Relaxed crystal structures

CsSbF4 (P21), relaxed in r2SCAN:
{"group": "P2_1", "cell": {"a": 6.762, "b": 4.776, "c": 8.866, "beta": 112.79}, "sites": [["Cs", "2a", 0.1141, 0, 0.2921], ["Sb", "2a", 0.4504, 0.0105, 0.8144], ["F", "2a", 0.1393, -0.011, 0.6488], ["F", "2a", 0.2228, 0.4637, 0.085], ["F", "2a", 0.4466, 0.6055, 0.7773], ["F", "2a", 0.4925, 0.583, 0.3787]]}

CsSb2F7 (C2), no spin, relaxed in r2SCAN:
{"group": "C2", "cell": {"a": 8.452, "b": 4.561, "c": 10.392, "beta": 89.78}, "sites": [["Cs", "2b", 0, 0.5, 0.5], ["Sb", "4c", 0.8643, -0.0048, 0.1774], ["F", "2a", 0, 0.9067, 0], ["F", "4c", 0.0758, 0.0803, 0.2361], ["F", "4c", 0.8167, 1.0054, 0.367], ["F", "4c", 0.9103, 0.5803, 0.2055]]}

CsSb2F7 (C2), relaxed in r2SCAN:
{"group": "C2", "cell": {"a": 8.452, "b": 4.562, "c": 10.39, "beta": 89.8}, "sites": [["Cs", "2b", 0, 0.5, 0.5], ["Sb", "4c", 0.8643, -0.0049, 0.1774], ["F", "2a", 0, 0.9062, 0], ["F", "4c", 0.0758, 0.0804, 0.2361], ["F", "4c", 0.8167, 0.0056, 0.367], ["F", "4c", 0.9103, 0.5803, 0.2056]]}

CsSb2F7 (C2), relaxed in PBE0:
{"group": "C2", "cell": {"a": 8.861, "b": 4.681, "c": 10.543, "beta": 86.21}, "sites": [["Cs", "2b", 0, 0.5, 0.5], ["Sb", "4c", 0.8754, -0.0005, 0.1838], ["F", "2a", 0, 0.9146, 0], ["F", "4c", 0.0758, 0.0873, 0.2313], ["F", "4c", 0.8249, 0.009, 0.3726], ["F", "4c", 0.9146, 0.5966, 0.2097]]}

CsAs2F7 (C2), relaxed in r2SCAN:
{"group": "C2", "cell": {"a": 8.439, "b": 4.727, "c": 9.919, "beta": 90.74}, "sites": [["Cs", "2b", 0, 0.5, 0.5], ["As", "4c", 0.8797, -0.0087, 0.1791], ["F", "2a", 0, 0.9281, 0], ["F", "4c", 0.0668, 0.0916, 0.2401], ["F", "4c", 0.8164, 0.0063, 0.3583], ["F", "4c", 0.9143, 0.6292, 0.2019]]}

CsSb2F7 (C2), relaxed in r2SCAN:
{"group": "C2", "cell": {"a": 14.364, "b": 5.663, "c": 4.825, "beta": 107}, "sites": [["Cs", "2b", 0, 0.5, 0.5], ["Sb", "4c", 0.1593, 0.0281, 0.1906], ["F", "2a", 0, 1.1188, 0], ["F", "4c", 0.111, -0.0265, 0.5194], ["F", "4c", 0.2819, 0.8713, 0.4326], ["F", "4c", 0.1172, 0.7097, 0.0632]]}

CsSb2F7 (P2), no spin, relaxed in r2SCAN:
{"group": "P2", "cell": {"a": 8.09, "b": 5.024, "c": 5.333, "beta": 94.16}, "sites": [["Cs", "1b", 0, 0.5, 0.5], ["Sb", "2e", 0.2788, -0.0053, 0.0688], ["F", "1a", 0, 1.0526, 0], ["F", "2e", 0.2042, 0.0037, 0.4094], ["F", "2e", 0.4868, 0.8589, 0.2393], ["F", "2e", 0.2091, 0.6278, 0.0263]]}
